Relaxed structures from a DFT study of the etch step (*O)2SiCl2 + HF(g) → (*O)SiCl2F + *OH (HF breaking the Si-O back bond; once the site has reacted with 1 HCl) on amorphous SiO2 with 4.1 OH per nm²

They can include metastable forms, forms that only their symmetry keeps from distorting, and reference structures, such as a clean host or a free molecule. Many lattices were held, and may come from another functional. Learned potentials proposed many of the starting structures, and made any amorphous part.

A slab (2 Cl, 1 F, 13 H, 59 O and 29 Si atoms), relaxed in r2SCAN+rVV10 with the first 34 atoms held:
104
Lattice="12.0481 0 0 -0.1842 12.0409 0 0 0 27.5" pbc="T T F"
H 6.495 8.504 6
H 1.397 2.37 6.221
H 5.891 4.253 6.189
H 11.44 11.547 6.235
O 0.269 11.591 6.618
O 0.771 2.226 6.933
O 8.161 3.645 7.092
H 10.633 4.226 7.212
Si 6.606 3.958 7.436
Si 6.571 8.685 7.449
Si 0.771 0.764 7.654
O 7.192 10.182 7.743
H 2.94 4.14 7.884
Si 9.444 3.98 8.027
O 5.941 2.668 8.148
O 7.549 7.546 8.092
O 5.076 8.57 8.086
O 2.237 0.405 8.21
O 6.488 5.182 8.481
O 9.145 0.083 8.704
O 11.695 0.874 8.784
O 9.067 5.368 8.81
O 3.884 10.753 8.875
O 9.703 2.679 8.951
Si 7.654 6.183 8.968
Si 7.948 10.878 9
Si 3.326 0.06 9.347
Si 10.2 1.178 9.301
Si 4.285 9.267 9.312
O 8.806 9.659 9.647
O 2.968 8.441 9.835
O 6.863 11.426 10.101
O 5.329 9.28 10.562
O 2.308 11.819 10.685
Si 2.944 4.267 9.348
O 2.958 5.866 9.488
Si 5.34 2.521 9.643
O 4.48 1.15 9.658
O 4.318 3.711 9.998
O 1.72 3.564 10.179
O 7.366 6.46 10.529
Si 2.858 7.02 10.585
O 6.583 2.657 10.664
O 10.263 1.035 10.906
Si 9.266 9.537 11.199
O 1.442 6.8 11.343
O 10.802 9.94 11.403
O 4.163 7.026 11.563
Si 1.296 3.241 11.726
Si 7.14 11.565 11.708
O 11.735 3.049 11.791
O 9.013 8.059 11.771
O 9.056 3.157 11.87
Si 4.992 8.391 11.911
Si 10.377 2.2 12.037
Si 7.533 2.568 11.97
Si 7.708 7.115 11.956
O 8.345 10.546 12.079
Si 2.067 0.269 12.16
O 7.77 0.987 12.165
O 2.061 1.897 12.251
O 0.371 11.795 12.339
O 6.438 7.982 12.49
O 1.696 4.528 12.654
Si 11.621 10.445 12.7
Si 1.207 6.078 12.78
O 5.949 11.22 12.755
O 4.034 9.228 12.901
O 8.064 6.038 13.085
O 0.557 9.23 13.097
O 6.786 3.259 13.223
O 11.725 6.13 13.334
O 2.815 11.59 13.275
O 10.387 1.516 13.494
O 2.019 7.051 13.819
H 7.375 3.742 13.854
O 10.623 10.904 13.903
Si 3.438 10.269 13.991
H 7.889 9.744 14.056
Si 1.263 8.422 14.322
Si 6.131 11.024 14.375
H 5.616 3.267 14.478
Si 10.711 0.351 14.572
Si 8.248 6.135 14.704
O 7.133 9.764 14.662
Si 11.335 6.493 14.896
O 2.357 9.461 14.907
O 9.749 6.67 14.997
O 4.657 10.728 14.952
O 6.931 0.293 15.106
O 8.059 4.587 15.183
O 0.089 0.612 15.292
F 5.285 3.489 15.332
O 0.076 7.885 15.297
H 7.081 7.996 15.274
O 7.158 7.043 15.448
O 9.513 0.331 15.649
H 0.233 1.447 15.744
H 7.388 4.391 15.85
O 11.796 5.297 15.89
Si 8.045 0.424 16.279
H 0.596 5.389 16.331
Cl 7.809 2.186 17.239
Cl 7.632 10.999 17.656

A slab (2 Cl, 1 F, 13 H, 59 O and 29 Si atoms), relaxed in r2SCAN+rVV10 with the first 34 atoms held:
104
Lattice="12.0481 0 0 -0.1842 12.0409 0 0 0 27.5" pbc="T T F"
H 6.495 8.504 6
H 1.397 2.37 6.221
H 5.891 4.253 6.189
H 11.44 11.547 6.235
O 0.269 11.591 6.618
O 0.771 2.226 6.933
O 8.161 3.645 7.092
H 10.633 4.226 7.212
Si 6.606 3.958 7.436
Si 6.571 8.685 7.449
Si 0.771 0.764 7.654
O 7.192 10.182 7.743
H 2.94 4.14 7.884
Si 9.444 3.98 8.027
O 5.941 2.668 8.148
O 7.549 7.546 8.092
O 5.076 8.57 8.086
O 2.237 0.405 8.21
O 6.488 5.182 8.481
O 9.145 0.083 8.704
O 11.695 0.874 8.784
O 9.067 5.368 8.81
O 3.884 10.753 8.875
O 9.703 2.679 8.951
Si 7.654 6.183 8.968
Si 7.948 10.878 9
Si 3.326 0.06 9.347
Si 10.2 1.178 9.301
Si 4.285 9.267 9.312
O 8.806 9.659 9.647
O 2.968 8.441 9.835
O 6.863 11.426 10.101
O 5.329 9.28 10.562
O 2.308 11.819 10.685
Si 2.947 4.271 9.351
O 2.967 5.869 9.496
Si 5.347 2.52 9.65
O 4.481 1.151 9.659
O 4.317 3.708 9.999
O 1.716 3.58 10.186
O 7.345 6.47 10.525
Si 2.87 7.023 10.593
O 6.579 2.671 10.689
O 10.272 1.046 10.906
Si 9.274 9.522 11.195
O 1.456 6.799 11.357
O 10.822 9.903 11.384
O 4.174 7.036 11.571
Si 1.287 3.25 11.729
Si 7.152 11.528 11.708
O 11.724 3.069 11.796
O 9.021 8.036 11.75
O 9.042 3.151 11.905
Si 7.693 7.131 11.949
Si 4.994 8.411 11.92
Si 10.374 2.205 12.04
Si 7.526 2.538 11.998
O 7.784 0.957 12.142
O 8.377 10.543 12.066
Si 2.065 0.274 12.156
O 2.045 1.9 12.246
O 0.371 11.785 12.334
O 6.445 8.02 12.503
O 1.696 4.528 12.671
Si 11.64 10.416 12.673
O 5.958 11.176 12.747
Si 1.22 6.082 12.795
O 4.015 9.237 12.897
O 8.014 6.035 13.076
O 0.59 9.217 13.08
O 6.757 3.06 13.321
O 2.815 11.609 13.274
O 11.741 6.139 13.359
O 10.413 1.495 13.491
O 2.04 7.048 13.837
H 7.228 3.65 13.946
O 10.644 10.878 13.882
Si 3.452 10.293 13.989
Si 1.294 8.431 14.321
H 6.592 1.447 14.406
Si 6.11 11.228 14.394
Si 10.801 0.329 14.535
Si 8.247 6.209 14.676
O 6.728 0.641 14.936
Si 11.31 6.555 14.894
O 9.731 6.813 14.939
O 2.37 9.482 14.911
O 7.18 10.118 14.937
H 8.106 10.388 14.911
O 4.658 10.768 14.945
O 0.193 0.621 15.216
O 8.084 4.661 15.157
O 0.101 7.912 15.302
H 7.143 8.1 15.264
O 7.161 7.14 15.408
O 9.616 0.268 15.66
O 11.634 5.36 15.946
H 0.222 1.045 16.078
H 8.211 4.373 16.063
H 0.451 5.349 16.361
F 8.357 2.34 16.694
Si 9.086 0.97 16.993
Cl 7.67 11.816 18.023
Cl 10.69 1.474 18.149

A slab (2 Cl, 1 F, 13 H, 59 O and 29 Si atoms), relaxed in r2SCAN+rVV10 with the first 34 atoms held:
104
Lattice="12.0481 0 0 -0.1842 12.0409 0 0 0 27.5" pbc="T T F"
H 6.495 8.504 6
H 1.397 2.37 6.221
H 5.891 4.253 6.189
H 11.44 11.547 6.235
O 0.269 11.591 6.618
O 0.771 2.226 6.933
O 8.161 3.645 7.092
H 10.633 4.226 7.212
Si 6.606 3.958 7.436
Si 6.571 8.685 7.449
Si 0.771 0.764 7.654
O 7.192 10.182 7.743
H 2.94 4.14 7.884
Si 9.444 3.98 8.027
O 5.941 2.668 8.148
O 7.549 7.546 8.092
O 5.076 8.57 8.086
O 2.237 0.405 8.21
O 6.488 5.182 8.481
O 9.145 0.083 8.704
O 11.695 0.874 8.784
O 9.067 5.368 8.81
O 3.884 10.753 8.875
O 9.703 2.679 8.951
Si 7.654 6.183 8.968
Si 7.948 10.878 9
Si 3.326 0.06 9.347
Si 10.2 1.178 9.301
Si 4.285 9.267 9.312
O 8.806 9.659 9.647
O 2.968 8.441 9.835
O 6.863 11.426 10.101
O 5.329 9.28 10.562
O 2.308 11.819 10.685
Si 2.944 4.26 9.351
O 2.952 5.859 9.504
Si 5.347 2.517 9.646
O 4.479 1.149 9.658
O 4.319 3.706 10
O 1.714 3.549 10.168
O 7.342 6.468 10.528
O 6.601 2.646 10.649
Si 2.851 7.022 10.589
O 10.266 1.045 10.907
Si 9.273 9.531 11.196
O 1.439 6.824 11.354
O 10.826 9.882 11.392
O 4.158 7.038 11.571
Si 1.288 3.255 11.722
Si 7.164 11.557 11.713
O 11.723 3.078 11.794
O 8.997 8.053 11.763
O 9.041 3.147 11.902
Si 4.975 8.406 11.911
Si 10.373 2.214 12.032
Si 7.504 2.57 11.995
Si 7.703 7.106 11.953
Si 2.043 0.279 12.143
O 8.404 10.582 12.057
O 7.75 0.984 12.187
O 2.03 1.899 12.249
O 0.35 11.786 12.304
O 6.432 7.996 12.509
O 1.733 4.546 12.615
Si 11.649 10.407 12.672
Si 1.234 6.082 12.789
O 5.991 11.14 12.76
O 4.045 9.247 12.926
O 8.025 6.029 13.087
O 0.616 9.225 13.076
O 6.694 3.247 13.196
O 2.766 11.601 13.274
O 11.765 6.107 13.368
O 10.431 1.499 13.487
O 2.058 7.057 13.82
H 7.222 3.623 13.925
O 10.683 10.864 13.91
H 6.868 8.905 13.956
Si 3.424 10.305 13.994
Si 1.293 8.417 14.324
Si 6.137 10.912 14.379
Si 10.753 0.321 14.524
Si 8.35 6.078 14.681
O 6.964 9.549 14.683
Si 11.323 6.528 14.903
O 9.747 6.867 14.911
O 2.357 9.487 14.922
O 4.619 10.838 14.938
O 8.402 4.488 15.033
O 7.087 0.083 15.127
F 0.881 3.166 15.078
O 0.147 0.758 15.204
H 0.613 2.246 15.163
O 0.096 7.906 15.291
O 7.19 6.789 15.545
O 9.66 0.295 15.704
H 0.049 4.556 15.697
H 7.216 7.746 15.682
H 0.495 0.22 15.923
H 8.517 4.196 15.942
O 11.615 5.357 15.962
Si 8.172 0.286 16.295
Cl 7.807 2.066 17.204
Cl 7.848 10.868 17.689

A slab (2 Cl, 1 F, 13 H, 59 O and 29 Si atoms), relaxed in r2SCAN+rVV10 with the first 34 atoms held:
104
Lattice="12.0481 0 0 -0.1842 12.0409 0 0 0 27.5" pbc="T T F"
H 6.495 8.504 6
H 1.397 2.37 6.221
H 5.891 4.253 6.189
H 11.44 11.547 6.235
O 0.269 11.591 6.618
O 0.771 2.226 6.933
O 8.161 3.645 7.092
H 10.633 4.226 7.212
Si 6.606 3.958 7.436
Si 6.571 8.685 7.449
Si 0.771 0.764 7.654
O 7.192 10.182 7.743
H 2.94 4.14 7.884
Si 9.444 3.98 8.027
O 5.941 2.668 8.148
O 7.549 7.546 8.092
O 5.076 8.57 8.086
O 2.237 0.405 8.21
O 6.488 5.182 8.481
O 9.145 0.083 8.704
O 11.695 0.874 8.784
O 9.067 5.368 8.81
O 3.884 10.753 8.875
O 9.703 2.679 8.951
Si 7.654 6.183 8.968
Si 7.948 10.878 9
Si 3.326 0.06 9.347
Si 10.2 1.178 9.301
Si 4.285 9.267 9.312
O 8.806 9.659 9.647
O 2.968 8.441 9.835
O 6.863 11.426 10.101
O 5.329 9.28 10.562
O 2.308 11.819 10.685
Si 2.918 4.271 9.349
O 2.921 5.869 9.491
Si 5.326 2.533 9.637
O 4.478 1.155 9.66
O 4.292 3.714 9.995
O 1.693 3.574 10.189
O 7.357 6.487 10.519
Si 2.85 7.023 10.591
O 6.564 2.72 10.659
O 10.25 1.028 10.905
Si 9.306 9.565 11.19
O 1.446 6.807 11.376
O 10.866 9.891 11.382
O 4.166 7.022 11.551
Si 1.277 3.242 11.736
Si 7.168 11.54 11.716
O 11.717 3.035 11.816
O 9.001 8.099 11.77
O 9.033 3.122 11.892
Si 7.715 7.141 11.94
Si 4.992 8.388 11.908
Si 10.361 2.176 12.049
Si 7.493 2.578 11.969
O 8.485 10.67 12.026
Si 2.079 0.275 12.16
O 7.634 0.997 12.193
O 2.06 1.904 12.251
O 0.387 11.789 12.331
O 6.426 7.956 12.513
O 1.673 4.527 12.674
Si 11.664 10.419 12.683
Si 1.216 6.084 12.813
O 6.058 11.02 12.779
O 4.022 9.215 12.898
O 8.124 6.009 13.004
O 0.623 9.222 13.08
O 6.758 3.312 13.222
O 2.843 11.607 13.27
O 11.737 6.152 13.388
O 10.365 1.467 13.495
H 5.704 4.473 13.607
H 7.401 3.578 13.923
O 2.041 7.045 13.855
O 10.689 10.869 13.904
F 5.265 5.207 14.042
Si 3.471 10.288 13.985
Si 1.311 8.441 14.329
Si 6.228 10.836 14.405
Si 10.786 0.316 14.557
Si 8.383 6.043 14.598
O 7.191 9.632 14.835
O 8.476 4.446 14.941
Si 11.33 6.584 14.924
H 6.974 8.693 14.943
O 2.393 9.485 14.917
O 4.699 10.722 14.937
O 9.738 6.828 14.981
O 7.1 0.117 15.063
H 6.307 6.395 15.105
O 0.195 0.621 15.201
O 0.115 7.942 15.319
O 7.156 6.802 15.356
O 9.667 0.324 15.726
H 0.287 1.371 15.793
H 8.572 4.116 15.842
O 11.68 5.392 15.973
Si 8.158 0.35 16.253
H 0.434 5.484 16.491
Cl 7.767 2.193 17.06
Cl 7.759 11.065 17.762

A slab (2 Cl, 1 F, 13 H, 59 O and 29 Si atoms), relaxed in r2SCAN+rVV10 with the first 34 atoms held:
104
Lattice="12.0481 0 0 -0.1842 12.0409 0 0 0 27.5" pbc="T T F"
H 6.495 8.504 6
H 1.397 2.37 6.221
H 5.891 4.253 6.189
H 11.44 11.547 6.235
O 0.269 11.591 6.618
O 0.771 2.226 6.933
O 8.161 3.645 7.092
H 10.633 4.226 7.212
Si 6.606 3.958 7.436
Si 6.571 8.685 7.449
Si 0.771 0.764 7.654
O 7.192 10.182 7.743
H 2.94 4.14 7.884
Si 9.444 3.98 8.027
O 5.941 2.668 8.148
O 7.549 7.546 8.092
O 5.076 8.57 8.086
O 2.237 0.405 8.21
O 6.488 5.182 8.481
O 9.145 0.083 8.704
O 11.695 0.874 8.784
O 9.067 5.368 8.81
O 3.884 10.753 8.875
O 9.703 2.679 8.951
Si 7.654 6.183 8.968
Si 7.948 10.878 9
Si 3.326 0.06 9.347
Si 10.2 1.178 9.301
Si 4.285 9.267 9.312
O 8.806 9.659 9.647
O 2.968 8.441 9.835
O 6.863 11.426 10.101
O 5.329 9.28 10.562
O 2.308 11.819 10.685
Si 2.947 4.27 9.349
O 2.973 5.869 9.495
Si 5.339 2.517 9.641
O 4.482 1.148 9.65
O 4.316 3.706 10
O 1.713 3.583 10.175
O 7.342 6.461 10.53
O 6.593 2.663 10.647
Si 2.859 7.022 10.589
O 10.256 1.047 10.906
Si 9.274 9.531 11.197
O 1.446 6.8 11.349
O 10.823 9.877 11.407
O 4.159 7.043 11.578
Si 1.275 3.254 11.715
Si 7.157 11.547 11.714
O 11.708 3.096 11.766
O 8.997 8.05 11.762
O 9.038 3.157 11.884
Si 4.974 8.415 11.918
Si 10.373 2.217 12.029
Si 7.522 2.559 11.963
Si 7.702 7.109 11.951
Si 2.036 0.274 12.146
O 8.4 10.579 12.055
O 7.739 0.982 12.179
O 2.001 1.898 12.24
O 0.336 11.789 12.269
O 6.432 7.994 12.509
O 1.69 4.528 12.66
Si 11.634 10.431 12.687
Si 1.215 6.08 12.787
O 5.992 11.124 12.757
O 4.048 9.246 12.937
O 8.026 6.03 13.088
O 0.593 9.237 13.101
O 6.724 3.237 13.2
O 11.734 6.135 13.349
O 2.731 11.567 13.272
O 10.417 1.532 13.486
F 4.736 1.71 13.641
H 5.436 2.356 13.588
O 2.031 7.049 13.827
H 7.268 3.636 13.917
H 6.868 8.934 13.942
O 10.668 10.909 13.909
Si 3.422 10.31 14.008
Si 1.289 8.43 14.329
Si 6.131 10.931 14.382
Si 10.811 0.369 14.542
Si 8.314 6.053 14.687
O 6.953 9.557 14.687
Si 11.338 6.528 14.896
O 2.378 9.457 14.934
O 4.618 10.845 14.947
O 8.284 4.455 15.023
O 9.751 6.742 14.967
O 7.11 0.094 15.111
O 0.23 0.636 15.176
O 0.099 7.898 15.309
H 0.468 1.523 15.454
O 7.179 6.803 15.545
H 7.189 7.767 15.638
O 9.684 0.397 15.704
H 8.299 4.12 15.926
O 11.736 5.324 15.913
Si 8.197 0.316 16.276
H 0.458 5.454 16.47
Cl 7.75 2.079 17.206
Cl 7.898 10.894 17.667

A slab (2 Cl, 1 F, 13 H, 59 O and 29 Si atoms), relaxed in r2SCAN+rVV10 with the first 34 atoms held:
104
Lattice="12.0481 0 0 -0.1842 12.0409 0 0 0 27.5" pbc="T T F"
H 6.495 8.504 6
H 1.397 2.37 6.221
H 5.891 4.253 6.189
H 11.44 11.547 6.235
O 0.269 11.591 6.618
O 0.771 2.226 6.933
O 8.161 3.645 7.092
H 10.633 4.226 7.212
Si 6.606 3.958 7.436
Si 6.571 8.685 7.449
Si 0.771 0.764 7.654
O 7.192 10.182 7.743
H 2.94 4.14 7.884
Si 9.444 3.98 8.027
O 5.941 2.668 8.148
O 7.549 7.546 8.092
O 5.076 8.57 8.086
O 2.237 0.405 8.21
O 6.488 5.182 8.481
O 9.145 0.083 8.704
O 11.695 0.874 8.784
O 9.067 5.368 8.81
O 3.884 10.753 8.875
O 9.703 2.679 8.951
Si 7.654 6.183 8.968
Si 7.948 10.878 9
Si 3.326 0.06 9.347
Si 10.2 1.178 9.301
Si 4.285 9.267 9.312
O 8.806 9.659 9.647
O 2.968 8.441 9.835
O 6.863 11.426 10.101
O 5.329 9.28 10.562
O 2.308 11.819 10.685
Si 2.951 4.269 9.349
O 2.965 5.867 9.494
Si 5.342 2.517 9.643
O 4.481 1.149 9.652
O 4.323 3.71 10
O 1.723 3.571 10.178
O 7.347 6.463 10.523
Si 2.859 7.022 10.588
O 6.592 2.652 10.656
O 10.261 1.044 10.907
Si 9.263 9.523 11.199
O 1.441 6.801 11.345
O 10.802 9.906 11.412
O 4.158 7.035 11.572
Si 1.285 3.246 11.719
Si 7.144 11.553 11.71
O 11.718 3.085 11.768
O 9.002 8.043 11.768
O 9.045 3.161 11.883
Si 7.688 7.112 11.948
Si 4.985 8.403 11.918
Si 10.377 2.217 12.028
Si 7.532 2.555 11.966
O 8.353 10.538 12.079
Si 2.052 0.267 12.157
O 7.776 0.976 12.166
O 2.014 1.892 12.25
O 0.351 11.787 12.304
O 6.432 7.989 12.495
O 1.688 4.528 12.658
Si 11.622 10.438 12.698
Si 1.205 6.078 12.781
O 5.964 11.187 12.756
O 4.033 9.236 12.914
O 8.021 6.012 13.063
O 0.563 9.231 13.113
O 6.734 3.212 13.214
O 11.722 6.135 13.337
O 2.757 11.561 13.281
O 10.415 1.537 13.489
H 5.431 2.34 13.616
F 4.721 1.708 13.669
O 2.018 7.046 13.825
H 7.263 3.644 13.924
O 10.63 10.91 13.904
Si 3.429 10.279 14.002
H 7.827 9.661 14.09
Si 1.274 8.421 14.331
Si 6.122 11.017 14.377
Si 10.758 0.367 14.553
Si 8.271 6.103 14.664
O 7.077 9.724 14.699
Si 11.302 6.533 14.878
O 9.719 6.787 14.929
O 2.369 9.447 14.928
O 4.643 10.76 14.959
O 6.989 0.261 15.102
O 8.228 4.52 15.058
O 0.152 0.616 15.244
O 0.085 7.885 15.309
H 7.028 7.859 15.346
H 0.402 1.503 15.513
O 7.137 6.902 15.473
O 9.582 0.373 15.665
O 11.659 5.318 15.897
H 8.257 4.206 15.967
Si 8.101 0.413 16.262
H 0.38 5.431 16.46
Cl 7.787 2.199 17.201
Cl 7.721 11.026 17.68

A slab (2 Cl, 1 F, 13 H, 59 O and 29 Si atoms), relaxed in r2SCAN+rVV10 with the first 34 atoms held:
104
Lattice="12.0481 0 0 -0.1842 12.0409 0 0 0 27.5" pbc="T T F"
H 6.495 8.504 6
H 1.397 2.37 6.221
H 5.891 4.253 6.189
H 11.44 11.547 6.235
O 0.269 11.591 6.618
O 0.771 2.226 6.933
O 8.161 3.645 7.092
H 10.633 4.226 7.212
Si 6.606 3.958 7.436
Si 6.571 8.685 7.449
Si 0.771 0.764 7.654
O 7.192 10.182 7.743
H 2.94 4.14 7.884
Si 9.444 3.98 8.027
O 5.941 2.668 8.148
O 7.549 7.546 8.092
O 5.076 8.57 8.086
O 2.237 0.405 8.21
O 6.488 5.182 8.481
O 9.145 0.083 8.704
O 11.695 0.874 8.784
O 9.067 5.368 8.81
O 3.884 10.753 8.875
O 9.703 2.679 8.951
Si 7.654 6.183 8.968
Si 7.948 10.878 9
Si 3.326 0.06 9.347
Si 10.2 1.178 9.301
Si 4.285 9.267 9.312
O 8.806 9.659 9.647
O 2.968 8.441 9.835
O 6.863 11.426 10.101
O 5.329 9.28 10.562
O 2.308 11.819 10.685
Si 2.945 4.27 9.351
O 2.97 5.868 9.495
Si 5.347 2.52 9.65
O 4.482 1.15 9.659
O 4.315 3.705 10.001
O 1.713 3.581 10.187
O 7.342 6.472 10.524
Si 2.87 7.022 10.591
O 6.579 2.673 10.688
O 10.27 1.044 10.905
Si 9.27 9.522 11.196
O 1.456 6.799 11.353
O 10.819 9.899 11.388
O 4.173 7.037 11.571
Si 1.285 3.249 11.73
Si 7.15 11.529 11.709
O 11.723 3.063 11.802
O 9.017 8.037 11.752
O 9.043 3.148 11.908
Si 7.69 7.13 11.949
Si 4.993 8.411 11.921
Si 10.372 2.199 12.042
Si 7.526 2.539 11.999
O 7.781 0.958 12.142
O 8.378 10.547 12.067
Si 2.058 0.275 12.153
O 2.044 1.9 12.246
O 0.364 11.784 12.318
O 6.442 8.02 12.504
O 1.693 4.527 12.671
Si 11.645 10.413 12.67
O 5.954 11.178 12.746
Si 1.22 6.081 12.789
O 4.012 9.237 12.898
O 8.011 6.032 13.073
O 0.605 9.218 13.067
O 6.757 3.065 13.32
O 2.799 11.606 13.278
O 11.741 6.143 13.351
O 10.406 1.482 13.49
O 2.041 7.044 13.834
H 7.233 3.65 13.947
O 10.668 10.863 13.9
Si 3.448 10.293 13.987
Si 1.293 8.426 14.314
H 6.589 1.454 14.396
Si 6.105 11.235 14.394
Si 10.8 0.325 14.536
Si 8.247 6.206 14.674
O 6.723 0.651 14.928
Si 11.299 6.556 14.883
O 9.723 6.832 14.932
O 2.364 9.483 14.912
O 7.172 10.126 14.938
O 4.65 10.776 14.941
H 8.092 10.415 14.97
O 0.166 0.772 15.19
O 8.101 4.656 15.151
O 0.093 7.915 15.287
H 7.133 8.088 15.258
O 7.15 7.129 15.402
O 9.63 0.21 15.673
O 11.588 5.36 15.937
H 0.453 0.357 16.008
H 8.288 4.351 16.042
H 0.446 5.131 16.156
F 8.493 2.335 16.713
Si 9.126 0.918 17.02
Cl 7.598 11.822 17.978
Cl 10.71 1.271 18.24

A slab (2 Cl, 1 F, 13 H, 59 O and 29 Si atoms), relaxed in r2SCAN+rVV10 with the first 34 atoms held:
104
Lattice="12.0481 0 0 -0.1842 12.0409 0 0 0 27.5" pbc="T T F"
H 6.495 8.504 6
H 1.397 2.37 6.221
H 5.891 4.253 6.189
H 11.44 11.547 6.235
O 0.269 11.591 6.618
O 0.771 2.226 6.933
O 8.161 3.645 7.092
H 10.633 4.226 7.212
Si 6.606 3.958 7.436
Si 6.571 8.685 7.449
Si 0.771 0.764 7.654
O 7.192 10.182 7.743
H 2.94 4.14 7.884
Si 9.444 3.98 8.027
O 5.941 2.668 8.148
O 7.549 7.546 8.092
O 5.076 8.57 8.086
O 2.237 0.405 8.21
O 6.488 5.182 8.481
O 9.145 0.083 8.704
O 11.695 0.874 8.784
O 9.067 5.368 8.81
O 3.884 10.753 8.875
O 9.703 2.679 8.951
Si 7.654 6.183 8.968
Si 7.948 10.878 9
Si 3.326 0.06 9.347
Si 10.2 1.178 9.301
Si 4.285 9.267 9.312
O 8.806 9.659 9.647
O 2.968 8.441 9.835
O 6.863 11.426 10.101
O 5.329 9.28 10.562
O 2.308 11.819 10.685
Si 2.948 4.269 9.35
O 2.965 5.867 9.496
Si 5.347 2.52 9.649
O 4.481 1.151 9.659
O 4.319 3.709 10
O 1.719 3.573 10.182
O 7.342 6.47 10.525
Si 2.868 7.023 10.592
O 6.579 2.667 10.688
O 10.27 1.047 10.907
Si 9.267 9.52 11.197
O 1.454 6.798 11.354
O 10.814 9.898 11.394
O 4.171 7.036 11.571
Si 1.284 3.248 11.724
Si 7.148 11.529 11.709
O 11.72 3.076 11.787
O 9.015 8.035 11.752
O 9.038 3.155 11.9
Si 7.687 7.13 11.949
Si 4.99 8.411 11.92
Si 10.372 2.212 12.036
Si 7.525 2.537 11.999
O 7.786 0.956 12.144
O 8.371 10.542 12.068
Si 2.056 0.268 12.154
O 2.032 1.896 12.251
O 0.363 11.777 12.316
O 6.439 8.018 12.505
O 1.696 4.524 12.666
Si 11.634 10.415 12.679
O 5.95 11.18 12.743
Si 1.217 6.077 12.79
O 4.008 9.237 12.894
O 8.009 6.034 13.076
O 0.58 9.214 13.091
O 6.753 3.059 13.319
O 11.735 6.134 13.345
O 2.799 11.603 13.278
O 10.416 1.516 13.494
O 2.033 7.042 13.834
H 7.219 3.652 13.946
O 10.648 10.886 13.894
Si 3.442 10.287 13.99
Si 1.287 8.422 14.325
H 6.587 1.449 14.401
Si 6.099 11.229 14.391
Si 10.794 0.341 14.533
Si 8.243 6.204 14.676
O 6.709 0.643 14.933
Si 11.316 6.534 14.885
O 9.736 6.782 14.943
O 2.366 9.471 14.914
O 7.173 10.122 14.929
H 8.095 10.41 14.939
O 4.65 10.764 14.941
O 0.191 0.592 15.219
O 8.055 4.659 15.153
H 7.153 8.112 15.248
O 0.097 7.894 15.306
O 7.171 7.154 15.406
O 9.599 0.291 15.646
H 0.34 1.392 15.729
O 11.69 5.324 15.906
H 8.178 4.357 16.056
H 0.397 5.452 16.483
F 8.295 2.335 16.668
Si 9.059 0.985 16.981
Cl 7.66 11.794 17.991
Cl 10.627 1.533 18.152

A slab (2 Cl, 1 F, 13 H, 59 O and 29 Si atoms), relaxed in r2SCAN+rVV10 with the first 34 atoms held:
104
Lattice="12.0481 0 0 -0.1842 12.0409 0 0 0 27.5" pbc="T T F"
H 6.495 8.504 6
H 1.397 2.37 6.221
H 5.891 4.253 6.189
H 11.44 11.547 6.235
O 0.269 11.591 6.618
O 0.771 2.226 6.933
O 8.161 3.645 7.092
H 10.633 4.226 7.212
Si 6.606 3.958 7.436
Si 6.571 8.685 7.449
Si 0.771 0.764 7.654
O 7.192 10.182 7.743
H 2.94 4.14 7.884
Si 9.444 3.98 8.027
O 5.941 2.668 8.148
O 7.549 7.546 8.092
O 5.076 8.57 8.086
O 2.237 0.405 8.21
O 6.488 5.182 8.481
O 9.145 0.083 8.704
O 11.695 0.874 8.784
O 9.067 5.368 8.81
O 3.884 10.753 8.875
O 9.703 2.679 8.951
Si 7.654 6.183 8.968
Si 7.948 10.878 9
Si 3.326 0.06 9.347
Si 10.2 1.178 9.301
Si 4.285 9.267 9.312
O 8.806 9.659 9.647
O 2.968 8.441 9.835
O 6.863 11.426 10.101
O 5.329 9.28 10.562
O 2.308 11.819 10.685
Si 2.952 4.263 9.35
O 2.961 5.862 9.484
Si 5.35 2.516 9.647
O 4.479 1.15 9.66
O 4.324 3.706 10.003
O 1.725 3.563 10.186
O 7.359 6.479 10.528
Si 2.87 7.015 10.582
O 6.603 2.646 10.655
O 10.256 1.028 10.904
Si 9.288 9.546 11.192
O 1.461 6.783 11.352
O 10.844 9.899 11.364
O 4.182 7.017 11.55
Si 1.289 3.231 11.725
Si 7.163 11.553 11.713
O 11.728 3.039 11.792
O 9.016 8.071 11.764
O 9.051 3.136 11.905
Si 4.993 8.393 11.906
Si 10.373 2.183 12.041
Si 7.511 2.574 11.998
Si 7.704 7.145 11.951
O 8.42 10.604 12.048
Si 2.067 0.262 12.158
O 7.723 0.985 12.21
O 2.05 1.888 12.26
O 0.379 11.77 12.34
O 6.439 8.016 12.506
O 1.695 4.508 12.669
Si 11.656 10.394 12.666
Si 1.219 6.061 12.785
O 5.99 11.135 12.768
O 3.993 9.211 12.871
O 8.048 6.063 13.083
O 0.611 9.188 13.052
O 6.722 3.263 13.212
O 11.736 6.127 13.339
O 2.818 11.587 13.274
O 10.416 1.469 13.487
O 2.038 7.019 13.835
H 7.221 3.777 13.875
O 10.667 10.812 13.882
Si 3.424 10.249 13.969
Si 1.285 8.403 14.308
Si 6.091 11.142 14.401
Si 10.649 0.251 14.532
Si 8.252 6.236 14.686
Si 11.326 6.526 14.883
O 2.355 9.453 14.907
O 4.643 10.676 14.935
O 6.512 0.616 14.994
Cl 4.027 2.346 15.014
O 9.752 6.781 14.96
O 7.244 10.163 14.971
O 8.053 4.703 15.2
H 8.079 10.617 15.201
H 8.603 0.771 15.303
O 0.097 7.895 15.292
H 7.225 8.164 15.281
O 9.301 0.121 15.449
O 11.984 0.513 15.414
O 7.188 7.202 15.407
H 0.031 1.354 15.866
Si 5.626 1.571 15.947
O 11.72 5.327 15.906
H 7.701 4.519 16.074
F 6.59 2.747 16.394
H 0.484 5.431 16.408
Cl 5.071 0.628 17.641
